Relaxed surfaces of Sr20Au16Ag17 (Cm)

Miller indices refer to the conventional cell with roughly a = 16.4 Å, b = 9.5 Å, c = 18.6 Å, beta = 98.5°. A slab's termination, or an adsorbate's site, needn't be the most stable one. Unless it was free, the lattice is the bulk crystal's, which may come from another functional.

A (11-1) slab (34 Ag, 32 Au and 40 Sr atoms), relaxed in r2SCAN+rVV10 with the first 46 atoms held:
106
Lattice="9.4723 0 0 2.3339 19.7206 0 0 0 30.4389" pbc="T T F"
Sr 4.502 11.229 11.924
Sr 9.665 11.263 12.097
Sr 9.798 3.548 12.183
Ag 2.377 6.155 12.484
Au 4.636 17.741 12.52
Au 2.369 13.674 12.627
Au 9.384 17.19 12.731
Ag 7.119 5.372 12.779
Au 7.123 13.203 12.808
Sr 11.485 19.631 13.124
Sr 5.079 0.099 13.461
Au 9.438 6.479 13.799
Ag 9.437 14.314 13.822
Au 7.187 2.532 13.86
Au 4.723 6.055 13.963
Au 2.459 1.982 14.071
Ag 4.724 13.652 14.067
Sr 6.785 16.176 14.4
Sr 6.945 8.415 14.461
Sr 2.553 8.491 14.692
Sr 2.618 16.261 14.736
Ag 4.77 3.209 15.039
Ag 4.702 18.906 15.044
Ag 9.497 2.228 15.395
Ag 9.432 17.932 15.404
Sr 2.105 4.887 15.67
Sr 2.185 12.698 15.781
Sr 7.421 4.952 16.028
Sr 7.238 12.716 16.046
Ag 9.482 7.459 16.371
Au 2.27 19.157 16.368
Au 9.479 15.088 16.47
Ag 4.757 6.786 16.623
Au 4.742 14.702 16.615
Au 7.011 18.604 16.574
Sr 6.787 1.317 16.975
Sr 2.713 1.516 17.311
Au 7.078 7.892 17.641
Ag 7.078 15.801 17.646
Au 4.819 3.949 17.712
Au 2.354 7.436 17.821
Au 9.567 3.407 17.915
Ag 2.349 15.073 17.931
Sr 4.532 9.826 18.28
Sr 4.406 17.6 18.271
Sr 9.7 9.883 18.477
Ag 7.11 19.118 7.752
Ag 4.726 14.793 7.936
Sr 6.862 2.171 8.111
Sr 7.047 10.091 8.207
Sr 2.664 2.2 8.39
Sr 2.462 10.088 8.554
Ag 4.777 4.59 8.67
Au 6.867 16.392 8.709
Au 4.758 12.133 8.858
Ag 9.489 3.844 9.026
Au 2.352 15.807 8.962
Au 9.492 11.852 9.073
Sr 4.353 18.179 9.302
Sr 9.726 18.344 9.607
Au 9.528 1.05 9.836
Ag 2.372 13.099 9.865
Au 2.365 5.007 9.954
Au 4.81 0.638 10.215
Au 7.086 4.596 10.157
Ag 7.079 12.376 10.24
Sr 9.264 6.938 10.547
Sr 9.124 14.793 10.516
Sr 4.961 7.07 10.804
Sr 4.989 14.861 10.983
Ag 7.174 1.714 11.215
Ag 7.068 17.498 11.228
Ag 2.347 0.839 11.506
Ag 2.307 8.816 11.492
Ag 2.314 16.54 11.59
Sr 4.479 3.468 11.838
Sr 9.706 17.671 18.614
Ag 2.417 4.63 18.836
Ag 9.519 0.587 18.931
Ag 7.136 3.65 19.21
Ag 7.074 11.667 19.197
Ag 7.024 19.44 19.212
Sr 9.19 6.288 19.489
Sr 9.248 14.04 19.598
Sr 4.933 14.114 19.796
Sr 5.104 6.383 19.976
Ag 7.111 8.93 20.132
Au 7.055 0.777 20.222
Au 7.102 16.497 20.284
Au 2.363 16.081 20.492
Au 2.342 0.354 20.612
Ag 2.367 8.079 20.57
Sr 4.478 2.803 20.832
Sr 0.385 2.957 21.133
Au 4.688 9.409 21.318
Ag 4.707 17.25 21.414
Au 2.369 5.356 21.468
Au 9.42 8.963 21.584
Au 7.331 4.718 21.746
Ag 9.421 16.518 21.762
Sr 2.202 11.022 21.986
Sr 11.539 18.923 22.039
Sr 7.192 11.061 22.322
Sr 7.33 18.947 22.305
Ag 9.465 6.318 22.538
Ag 7.101 1.997 22.691

A (111) slab (34 Ag, 32 Au and 40 Sr atoms), relaxed in r2SCAN+rVV10 with the first 41 atoms held:
106
Lattice="9.4723 0 0 2.32 20.8441 0 0 0 29.7014" pbc="T T F"
Ag 9.482 2.755 11.962
Ag 9.432 15.226 12.238
Au 2.354 1.668 12.922
Au 2.268 13.894 13.047
Au 7.078 2.109 13.137
Au 7 14.418 13.317
Sr 11.512 20.48 13.262
Sr 9.135 11.964 13.45
Sr 7.389 20.281 13.53
Au 9.522 17.831 13.646
Sr 4.998 11.759 13.714
Au 7.123 9.259 13.799
Au 4.777 18.358 13.91
Au 2.369 9.71 14.025
Ag 7.088 17.02 14.721
Sr 4.532 2.941 14.997
Ag 4.724 8.632 14.98
Sr 4.378 15.239 15.114
Sr 9.7 2.835 15.171
Ag 2.36 17.944 15.205
Ag 2.39 0.227 15.278
Ag 9.437 9.26 15.303
Sr 2.185 6.723 15.431
Ag 2.329 12.421 15.394
Sr 9.776 15.124 15.487
Sr 7.238 6.54 15.623
Ag 7.12 0.973 15.658
Ag 7.068 13.348 15.883
Au 2.314 20.657 16.581
Au 9.384 12.006 16.691
Au 4.709 0.22 16.783
Sr 9.168 18.61 16.87
Ag 7.074 3.525 16.951
Au 4.636 12.533 16.956
Sr 6.785 10.089 17.068
Sr 5.012 18.389 17.159
Au 7.158 15.954 17.291
Sr 2.618 9.898 17.358
Au 4.742 7.46 17.474
Au 2.41 16.47 17.554
Au 9.479 7.827 17.661
Ag 9.354 12.505 7.716
Ag 4.865 0.907 7.922
Sr 4.856 6.335 7.866
Sr 9.249 6.528 7.897
Sr 9.18 18.868 7.953
Ag 7.09 4.065 8.075
Ag 4.895 13.223 8.095
Ag 7.11 16.28 8.177
Sr 5.001 18.744 8.247
Sr 6.915 10.352 8.253
Ag 2.315 4.639 8.37
Sr 2.453 10.257 8.468
Ag 2.338 17.095 8.658
Au 4.686 3.46 9.241
Au 4.683 15.766 9.375
Au 9.403 3.881 9.509
Sr 2.084 1.481 9.601
Ag 2.356 7.261 9.606
Au 9.39 16.274 9.713
Sr 2.058 13.886 9.775
Au 2.389 19.74 9.837
Sr 7.368 1.296 9.954
Sr 7.352 13.671 10.138
Au 9.463 11.276 10.191
Au 7.107 20.174 10.205
Au 4.727 11.579 10.308
Ag 9.47 18.969 11.119
Sr 6.923 4.797 11.351
Ag 7.069 10.55 11.375
Sr 2.523 4.687 11.521
Sr 6.767 17.145 11.476
Ag 4.681 19.806 11.524
Ag 4.741 2.149 11.666
Sr 4.5 8.593 11.708
Ag 2.351 11.244 11.701
Ag 4.679 14.34 11.771
Sr 2.67 17.024 11.825
Sr 9.693 8.521 11.857
Ag 4.739 15.205 18.325
Sr 2.208 1.001 18.607
Ag 2.352 6.867 18.637
Sr 2.038 13.377 18.649
Ag 9.459 15.986 18.805
Sr 7.324 0.901 18.887
Ag 7.064 7.468 18.916
Ag 2.352 19.176 18.87
Sr 9.254 4.89 19.027
Ag 9.396 10.537 18.991
Sr 4.886 4.757 19.072
Sr 7.41 13.216 19.192
Ag 7.096 19.829 19.297
Ag 4.629 11.587 19.72
Au 9.431 18.597 20.028
Au 6.948 10.097 20.166
Au 4.696 18.931 20.244
Au 2.213 10.442 20.481
Sr 6.923 16.722 20.612
Sr 4.473 8.28 20.783
Sr 2.598 16.549 20.8
Au 4.798 14.254 20.863
Sr 9.538 8.146 21.026
Au 2.283 5.777 21.088
Au 7.063 5.915 21.146
Au 9.752 14.431 21.056
Ag 2.534 12.939 21.67

A (20-3) slab (34 Ag, 32 Au and 40 Sr atoms), relaxed in r2SCAN+rVV10 with the first 49 atoms held:
106
Lattice="9.4654 0 0 -4.7327 28.6231 0 0 0 24.6361" pbc="T T F"
Ag 4.733 5.765 10.035
Ag 0 5.757 10.056
Au -2.366 28.579 10.381
Au 2.366 28.579 10.381
Ag 0 23.19 10.522
Ag 4.733 23.137 10.575
Sr -2.328 14.405 10.731
Sr 2.328 14.405 10.731
Ag 4.733 12.267 10.793
Ag 0 12.188 10.881
Sr 0 8.929 11.048
Sr 4.733 8.946 11.049
Ag 0 1.199 11.145
Ag 4.733 1.206 11.139
Sr 2.368 3.453 11.214
Sr 7.097 3.453 11.214
Au 2.369 6.695 11.15
Au 7.096 6.695 11.15
Sr 0 26.448 11.431
Sr 4.733 26.451 11.402
Sr -2.304 20.803 11.569
Sr 2.304 20.803 11.569
Au -2.369 24.092 11.631
Au 2.369 24.092 11.631
Au 0 13.915 13.03
Au 4.733 13.942 13.006
Sr 0 17.181 13.066
Sr 4.733 17.22 13.106
Sr 2.387 11.579 13.212
Sr 7.078 11.579 13.212
Sr 0 5.953 13.426
Sr 4.733 5.959 13.418
Au 0 2.708 13.487
Au 4.733 2.715 13.493
Ag 2.366 8.204 13.498
Ag 7.099 8.204 13.498
Sr 2.381 0.473 13.596
Sr 7.084 0.473 13.596
Ag -2.356 25.826 13.779
Ag 2.356 25.826 13.779
Ag 0 20.336 13.882
Sr 0 23.601 13.904
Sr 4.733 23.674 13.905
Ag -2.368 14.862 14.089
Ag 2.368 14.862 14.089
Au 0 9.459 14.253
Au 4.733 9.453 14.26
Ag 2.362 3.654 14.587
Ag 7.104 3.654 14.587
Sr 2.363 5.41 7.84
Sr 7.102 5.41 7.84
Sr 0 10.861 7.842
Sr 4.733 10.878 7.813
Au 0 7.615 7.915
Au 4.732 7.614 7.893
Sr 0 28.431 8.116
Sr 4.733 28.432 8.114
Ag 2.366 1.995 8.34
Ag 7.099 1.995 8.34
Sr -2.38 22.98 8.287
Sr 2.381 22.98 8.287
Au 0 25.1 8.38
Au 4.733 25.09 8.424
Ag -2.383 19.679 8.452
Ag 2.384 19.677 8.453
Ag 4.732 14.192 8.632
Ag 2.371 8.658 8.733
Ag 7.094 8.658 8.733
Sr 4.733 17.566 8.757
Sr 0 17.689 8.761
Au 0 3.261 8.87
Au 4.733 3.261 8.875
Ag -2.36 26.18 9.104
Ag 2.361 26.18 9.104
Au 0.001 20.807 9.189
Au 4.733 20.738 9.307
Au 2.362 11.114 9.965
Au 7.104 11.114 9.965
Au 0 26.908 14.688
Au 4.732 26.913 14.659
Ag 0 11.915 15.433
Au -2.374 17.231 15.41
Au 2.373 17.232 15.409
Ag 4.733 11.858 15.529
Au 2.367 6.154 15.761
Au 7.098 6.154 15.761
Ag 0 0.748 15.896
Ag 4.733 0.725 15.947
Sr -2.452 20.391 15.912
Sr 2.451 20.391 15.912
Ag -0.001 18.439 16.026
Au 2.361 12.936 16.242
Au 7.104 12.936 16.243
Ag 4.732 18.291 16.249
Ag 0 7.421 16.297
Ag 4.733 7.422 16.296
Sr 4.732 15.027 16.371
Sr 0 15.093 16.378
Sr 2.357 9.618 16.516
Sr 7.108 9.618 16.516
Au 2.365 1.796 16.726
Au 7.101 1.796 16.727
Sr 0 4.002 16.795
Sr 4.733 3.997 16.785
Sr -2.383 27.152 16.808
Sr 2.382 27.152 16.808
